Relaxed surfaces of Ni9O10 (P-1)

Miller indices refer to the conventional cell with roughly a = 5.1 Å, b = 5.9 Å, c = 6.6 Å, alpha = 102.8°, beta = 97.9°, gamma = 106.9°. A slab's termination, or an adsorbate's site, needn't be the most stable one. Unless it was free, the lattice is the bulk crystal's, which may come from another functional.

A (10-3) slab with H added as an adsorbate (1 H, 72 Ni and 80 O atoms, net moment 1 μB), relaxed in r2SCAN+U with the first 38 atoms held:
153
Lattice="5.848 0 0 -0.0891 29.1238 0 0 0 20.4983" pbc="T T F"
O 4.3 10.153 5.662
O 4.256 24.714 5.662
O 1.389 13.087 5.815
Ni 2.865 14.524 5.846
O 1.342 27.649 5.817
Ni 2.818 29.086 5.845
O 1.493 1.496 5.862
O 4.331 1.472 5.893
Ni 2.913 2.86 5.902
Ni 5.837 2.974 5.858
O 1.626 4.194 5.858
O 4.202 4.202 5.877
Ni 2.902 5.852 5.852
O 1.62 7.468 5.861
O 4.2 7.47 5.902
Ni 5.802 8.706 5.893
Ni 2.921 8.811 5.925
O 1.484 10.148 5.9
Ni 2.909 11.626 5.913
Ni 5.758 11.591 5.932
O 4.357 13.093 5.873
Ni 5.801 14.536 5.874
O 4.284 16.035 5.892
O 1.448 16.057 5.866
Ni 2.868 17.422 5.902
Ni 5.793 17.536 5.859
O 1.581 18.754 5.857
O 4.156 18.764 5.877
Ni 2.856 20.413 5.851
O 1.575 22.028 5.862
O 4.156 22.032 5.903
Ni 5.756 23.269 5.894
Ni 2.876 23.373 5.924
O 1.438 24.711 5.9
Ni 2.865 26.185 5.914
Ni 5.715 26.155 5.932
O 4.31 27.655 5.872
Ni 5.755 29.099 5.873
O 2.758 29.041 7.847
O 5.816 2.894 7.892
Ni 1.427 4.361 7.894
Ni 4.393 4.382 7.888
Ni 1.428 7.235 7.911
Ni 4.373 7.295 7.916
O 0.115 8.583 7.946
O 0.115 11.787 7.925
O 0.018 14.503 7.937
O 2.812 14.483 7.852
O 5.774 17.463 7.907
Ni 1.387 18.933 7.886
Ni 4.346 18.949 7.886
Ni 1.377 21.81 7.91
Ni 4.323 21.87 7.915
O 0.063 23.159 7.947
Ni 1.373 24.756 7.949
O 0.062 26.353 7.928
Ni 1.382 27.699 7.943
O -0.029 29.059 7.929
Ni 4.36 1.433 7.983
Ni 1.471 1.451 7.979
O 2.932 2.885 7.975
O 2.849 5.861 7.955
O 2.742 8.593 7.997
Ni 1.425 10.183 7.95
O 2.745 11.79 7.955
Ni 1.434 13.132 7.952
Ni 4.332 13.072 7.974
Ni 1.433 16.01 7.982
Ni 4.32 15.991 8.005
O 2.895 17.45 7.982
O 2.803 20.44 7.952
O 2.691 23.168 7.997
O 2.693 26.356 7.957
Ni 4.28 27.641 7.968
O 0.041 5.886 8.054
O -0.008 20.465 8.054
O 1.385 4.287 9.933
O 1.356 18.892 9.914
Ni 0 0.003 10.045
O 1.311 1.596 10.046
O 4.53 1.585 9.996
O 4.427 4.31 10.032
O 4.343 7.283 10.014
Ni 2.916 8.741 10.01
Ni 5.804 8.722 10.012
Ni 2.908 11.657 10.031
O 4.498 12.946 10.043
O 1.284 16.173 10.048
O 4.528 16.178 10.048
O 4.384 18.904 10.031
O 4.283 21.877 10.018
Ni 2.856 23.334 10.008
Ni 5.744 23.313 10.011
Ni 2.849 26.246 10.026
Ni 5.746 26.185 10.05
O 4.437 27.526 10.04
Ni -0.002 2.944 10.079
Ni 2.901 2.884 10.076
Ni 0 5.815 10.095
Ni 2.883 5.794 10.102
O 1.46 7.275 10.095
O 1.368 10.231 10.058
O 4.427 10.248 10.139
Ni 5.804 11.596 10.05
O 1.277 12.937 10.067
Ni -0.022 14.547 10.06
Ni -0.016 17.543 10.06
Ni 2.87 17.463 10.094
Ni -0.056 20.405 10.093
Ni 2.824 20.39 10.087
O 1.398 21.872 10.097
O 1.309 24.821 10.066
O 4.368 24.841 10.148
O 1.219 27.527 10.069
O 5.786 0.04 12.096
Ni 4.35 1.377 12.072
Ni 1.469 1.485 12.104
O 3.071 2.715 12.094
O 5.654 2.717 12.134
Ni 4.372 4.33 12.143
O 3.075 5.964 12.114
O 5.653 5.974 12.133
Ni 1.44 7.192 12.133
Ni 4.364 7.305 12.09
O 2.946 8.681 12.102
O 5.783 8.66 12.127
Ni 1.435 10.179 12.118
Ni 4.368 10.191 12.147
O 2.887 11.602 12.12
Ni 1.465 13.096 12.097
Ni 4.337 13.092 12.086
O -0.011 14.546 12.105
Ni 1.529 15.914 12.062
Ni 4.31 15.881 12.087
O 2.982 17.337 12.109
Ni 4.22 18.944 12.127
O 2.981 20.579 12.111
O 5.569 20.572 12.138
Ni 1.359 21.805 12.13
Ni 4.287 21.911 12.091
O 2.881 23.295 12.103
O 5.712 23.264 12.131
Ni 1.373 24.793 12.122
O 2.819 26.229 12.124
Ni 1.417 27.73 12.065
Ni 4.268 27.696 12.083
O -0.011 11.612 12.175
O -0.053 17.555 12.165
Ni 4.307 24.803 12.151
O -0.06 26.231 12.182
O 2.969 0.038 12.337
O 2.901 14.478 12.35
H 0.689 18.092 12.484

A (10-3) slab with H added as an adsorbate (1 H, 72 Ni and 80 O atoms, net moment 1 μB), relaxed in r2SCAN+U with the first 38 atoms held:
153
Lattice="5.848 0 0 -0.0891 29.1238 0 0 0 20.4983" pbc="T T F"
O 4.3 10.153 5.662
O 4.256 24.714 5.662
O 1.389 13.087 5.815
Ni 2.865 14.524 5.846
O 1.342 27.649 5.817
Ni 2.818 29.086 5.845
O 1.493 1.496 5.862
O 4.331 1.472 5.893
Ni 2.913 2.86 5.902
Ni 5.837 2.974 5.858
O 1.626 4.194 5.858
O 4.202 4.202 5.877
Ni 2.902 5.852 5.852
O 1.62 7.468 5.861
O 4.2 7.47 5.902
Ni 5.802 8.706 5.893
Ni 2.921 8.811 5.925
O 1.484 10.148 5.9
Ni 2.909 11.626 5.913
Ni 5.758 11.591 5.932
O 4.357 13.093 5.873
Ni 5.801 14.536 5.874
O 4.284 16.035 5.892
O 1.448 16.057 5.866
Ni 2.868 17.422 5.902
Ni 5.793 17.536 5.859
O 1.581 18.754 5.857
O 4.156 18.764 5.877
Ni 2.856 20.413 5.851
O 1.575 22.028 5.862
O 4.156 22.032 5.903
Ni 5.756 23.269 5.894
Ni 2.876 23.373 5.924
O 1.438 24.711 5.9
Ni 2.865 26.185 5.914
Ni 5.715 26.155 5.932
O 4.31 27.655 5.872
Ni 5.755 29.099 5.873
O 2.808 14.485 7.847
O 2.756 29.041 7.847
O 5.811 2.895 7.894
Ni 1.428 4.363 7.892
Ni 4.389 4.385 7.888
Ni 1.435 7.242 7.917
Ni 4.38 7.302 7.929
O 0.116 11.793 7.924
Ni 1.434 13.138 7.944
O 0.019 14.504 7.929
O 5.772 17.463 7.892
Ni 1.382 18.927 7.894
Ni 4.348 18.947 7.887
Ni 1.381 21.802 7.913
Ni 4.326 21.862 7.917
O 0.067 23.151 7.949
Ni 1.374 24.748 7.949
O 0.062 26.35 7.928
Ni 1.381 27.695 7.945
O -0.034 29.058 7.93
Ni 1.465 1.447 7.976
Ni 4.355 1.429 7.979
O 2.928 2.883 7.974
O 2.853 5.866 7.964
O 0.123 8.586 7.956
O 2.753 8.597 8.007
Ni 1.428 10.192 7.954
O 2.747 11.795 7.954
Ni 4.332 13.079 7.968
Ni 1.429 16.015 7.98
Ni 4.318 15.996 7.983
O 2.889 17.454 7.976
O 2.802 20.433 7.957
O 2.695 23.163 7.999
O 2.692 26.353 7.957
Ni 4.277 27.635 7.967
O 0.043 5.892 8.052
O -0.004 20.458 8.058
O 1.38 4.271 9.932
O 1.342 18.865 9.934
O 1.29 1.587 10.045
O 4.512 1.579 9.997
O 4.424 4.31 10.039
Ni -0.024 8.745 10.038
Ni 2.94 8.767 10.021
Ni 2.914 11.684 10.029
O 4.499 12.968 10.033
Ni -0.035 14.571 10.044
O 1.271 16.17 10.045
O 4.492 16.159 9.996
O 4.381 18.89 10.033
O 4.294 21.864 10.019
Ni 2.865 23.315 10.011
Ni 5.754 23.297 10.014
Ni 2.848 26.231 10.026
Ni 5.746 26.173 10.049
O 4.433 27.513 10.039
Ni 5.745 29.114 10.042
Ni 2.885 2.871 10.063
Ni 5.83 2.937 10.077
Ni 0.028 5.802 10.074
Ni 2.893 5.81 10.127
O 1.472 7.288 10.108
O 4.383 7.277 10.07
O 1.377 10.268 10.051
Ni 5.811 11.626 10.05
O 1.28 12.975 10.06
Ni -0.043 17.517 10.08
Ni 2.86 17.455 10.076
Ni -0.046 20.388 10.097
Ni 2.835 20.365 10.106
O 1.411 21.855 10.102
O 1.312 24.814 10.065
O 4.373 24.829 10.148
O 1.215 27.52 10.068
O 4.441 10.272 10.154
O 5.759 0.035 12.096
Ni 4.317 1.361 12.068
Ni 1.432 1.456 12.098
O 3.015 2.689 12.089
O 5.609 2.72 12.141
Ni 4.251 4.297 12.13
O 3.029 5.926 12.145
Ni 1.518 7.31 12.133
Ni 4.371 7.363 12.137
O 2.919 8.812 12.106
Ni 1.446 10.242 12.129
O 2.894 11.696 12.117
Ni 4.331 13.146 12.081
Ni 1.481 13.177 12.058
O 5.752 14.624 12.093
Ni 4.314 15.954 12.071
Ni 1.432 16.058 12.104
O 3.032 17.294 12.092
O 5.615 17.299 12.131
Ni 4.328 18.903 12.143
O 3.027 20.549 12.118
O 5.604 20.56 12.136
Ni 1.391 21.774 12.136
Ni 4.314 21.89 12.093
O 2.895 23.277 12.105
O 5.732 23.255 12.132
Ni 1.377 24.767 12.122
O 2.818 26.212 12.124
Ni 1.409 27.704 12.063
Ni 4.26 27.674 12.084
O 0.023 5.75 12.177
O 0.014 8.735 12.158
Ni 4.388 10.25 12.157
O 0 11.698 12.175
Ni 4.313 24.781 12.15
O -0.06 26.221 12.181
O 2.95 0.021 12.337
O 2.935 14.622 12.335
H 0.699 5.12 12.474

A (10-3) slab (72 Ni and 80 O atoms), relaxed in r2SCAN+U with the first 38 atoms held:
152
Lattice="5.848 0 0 -0.0891 29.1238 0 0 0 20.4983" pbc="T T F"
O 4.3 10.153 5.662
O 4.256 24.714 5.662
O 1.389 13.087 5.815
Ni 2.865 14.524 5.846
O 1.342 27.649 5.817
Ni 2.818 29.086 5.845
O 1.493 1.496 5.862
O 4.331 1.472 5.893
Ni 2.913 2.86 5.902
Ni 5.837 2.974 5.858
O 1.626 4.194 5.858
O 4.202 4.202 5.877
Ni 2.902 5.852 5.852
O 1.62 7.468 5.861
O 4.2 7.47 5.902
Ni 5.802 8.706 5.893
Ni 2.921 8.811 5.925
O 1.484 10.148 5.9
Ni 2.909 11.626 5.913
Ni 5.758 11.591 5.932
O 4.357 13.093 5.873
Ni 5.801 14.536 5.874
O 4.284 16.035 5.892
O 1.448 16.057 5.866
Ni 2.868 17.422 5.902
Ni 5.793 17.536 5.859
O 1.581 18.754 5.857
O 4.156 18.764 5.877
Ni 2.856 20.413 5.851
O 1.575 22.028 5.862
O 4.156 22.032 5.903
Ni 5.756 23.269 5.894
Ni 2.876 23.373 5.924
O 1.438 24.711 5.9
Ni 2.865 26.185 5.914
Ni 5.715 26.155 5.932
O 4.31 27.655 5.872
Ni 5.755 29.099 5.873
O 2.806 14.481 7.848
O 2.761 29.043 7.847
O 5.817 2.898 7.893
Ni 1.428 4.364 7.896
Ni 4.393 4.384 7.888
Ni 1.428 7.24 7.914
Ni 4.372 7.3 7.918
O 0.114 8.589 7.949
Ni 1.423 10.188 7.95
O 0.112 11.789 7.928
Ni 1.431 13.135 7.945
O 0.018 14.498 7.931
O 5.772 17.46 7.893
Ni 1.383 18.925 7.896
Ni 4.348 18.946 7.888
Ni 1.383 21.802 7.914
Ni 4.327 21.862 7.918
O 0.069 23.151 7.95
O 0.066 26.351 7.928
Ni 1.385 27.697 7.945
O -0.027 29.061 7.931
Ni 4.361 1.433 7.983
Ni 1.472 1.451 7.98
O 2.933 2.889 7.977
O 2.849 5.868 7.958
O 2.741 8.6 7.999
O 2.742 11.793 7.956
Ni 4.328 13.077 7.969
Ni 1.428 16.013 7.981
Ni 4.316 15.995 7.983
O 2.888 17.45 7.977
O 2.803 20.429 7.958
O 2.696 23.162 7.999
Ni 1.377 24.75 7.95
O 2.697 26.355 7.956
Ni 4.283 27.639 7.969
O 0.042 5.893 8.059
O -0.003 20.455 8.059
O 1.386 4.296 9.936
O 1.341 18.857 9.936
Ni 0.005 0.001 10.045
O 1.313 1.6 10.046
O 4.534 1.589 9.996
O 4.427 4.321 10.036
O 4.343 7.3 10.018
Ni 5.803 8.738 10.015
Ni 2.915 8.756 10.012
Ni 2.903 11.674 10.026
O 4.49 12.958 10.04
Ni -0.04 14.562 10.045
O 1.269 16.162 10.047
O 4.49 16.151 9.996
O 4.382 18.883 10.036
O 4.298 21.862 10.018
Ni 2.87 23.318 10.012
Ni 5.758 23.299 10.016
Ni 2.858 26.236 10.027
O 4.444 27.52 10.04
Ni 0 2.949 10.081
Ni 2.903 2.889 10.078
Ni 0 5.825 10.099
Ni 2.883 5.804 10.106
O 1.459 7.291 10.101
O 1.366 10.252 10.065
O 4.425 10.27 10.148
Ni 5.801 11.616 10.051
O 1.272 12.961 10.068
Ni -0.045 17.511 10.081
Ni 2.858 17.45 10.078
Ni -0.045 20.387 10.099
Ni 2.838 20.366 10.106
O 1.415 21.853 10.101
O 1.321 24.814 10.065
O 4.38 24.832 10.149
Ni 5.755 26.178 10.051
O 1.227 27.523 10.068
O 5.79 0.041 12.095
Ni 4.354 1.378 12.072
Ni 1.474 1.483 12.103
O 3.075 2.719 12.094
O 5.656 2.723 12.134
Ni 4.373 4.337 12.144
O 3.075 5.986 12.118
O 5.652 5.995 12.136
Ni 1.439 7.215 12.136
Ni 4.363 7.328 12.093
O 2.946 8.715 12.104
O 5.782 8.692 12.131
Ni 1.432 10.214 12.122
O 2.875 11.658 12.123
Ni 4.322 13.127 12.083
Ni 1.471 13.159 12.063
O 5.746 14.602 12.095
Ni 4.31 15.94 12.072
Ni 1.429 16.045 12.103
O 3.03 17.281 12.094
O 5.611 17.285 12.134
Ni 4.329 18.899 12.144
O 3.03 20.548 12.118
O 5.606 20.557 12.136
Ni 1.394 21.777 12.136
Ni 4.318 21.89 12.093
O 2.901 23.277 12.104
O 5.737 23.254 12.131
Ni 1.387 24.776 12.122
O 2.83 26.22 12.123
Ni 1.427 27.721 12.063
Ni 4.277 27.689 12.083
Ni 4.367 10.226 12.15
O -0.004 11.663 12.179
Ni 4.322 24.788 12.151
O -0.049 26.225 12.18
O 2.975 0.037 12.334
O 2.931 14.599 12.334
